Relaxed crystal structures

KLi2P (Pmmn), relaxed in r2SCAN:
{"group": "Pmmn", "origin": 2, "cell": {"a": 4.321, "b": 6.51, "c": 6.167}, "sites": [["K", "2a", 0.25, 0.25, 0.096], ["Li", "4e", 0.25, 0.0552, 0.5944], ["P", "2b", 0.25, 0.75, 0.3426]]}

KLi2P (Fm-3m), relaxed in r2SCAN:
{"group": "Fm-3m", "cell": {"a": 6.646}, "sites": [["K", "4b", 0.5, 0.5, 0.5], ["Li", "8c", 0.25, 0.25, 0.25], ["P", "4a", 0, 0, 0]]}

KLi5P2 (R-3m), relaxed in r2SCAN:
{"group": "R-3m", "cell": {"a": 4.24, "c": 26.268}, "sites": [["K", "3a", 0, 0, 0], ["Li", "3b", 0, 0, 0.5], ["Li", "6c", 0, 0, 0.1299], ["Li", "6c", 0, 0, 0.4109], ["P", "6c", 0, 0, 0.2337]]}

KNa2P (Fm-3m), relaxed in r2SCAN:
{"group": "Fm-3m", "cell": {"a": 7.159}, "sites": [["K", "4b", 0.5, 0.5, 0.5], ["Na", "8c", 0.25, 0.25, 0.25], ["P", "4a", 0, 0, 0]]}

KNaLiP (F-43m), relaxed in r2SCAN:
{"group": "F-43m", "cell": {"a": 6.912}, "sites": [["K", "4b", 0.5, 0.5, 0.5], ["Li", "4c", 0.25, 0.25, 0.25], ["Na", "4d", 0.75, 0.75, 0.75], ["P", "4a", 0, 0, 0]]}

KLiMgSi (F-43m), relaxed in r2SCAN:
{"group": "F-43m", "cell": {"a": 6.979}, "sites": [["K", "4b", 0.5, 0.5, 0.5], ["Li", "4c", 0.25, 0.25, 0.25], ["Mg", "4d", 0.75, 0.75, 0.75], ["Si", "4a", 0, 0, 0]]}

RbKNa4P2 (P4/mmm), relaxed in r2SCAN:
{"group": "P4/mmm", "cell": {"a": 5.126, "c": 7.245}, "sites": [["K", "1a", 0, 0, 0], ["Rb", "1d", 0.5, 0.5, 0.5], ["Na", "4i", 0, 0.5, 0.2482], ["P", "1c", 0.5, 0.5, 0], ["P", "1b", 0, 0, 0.5]]}
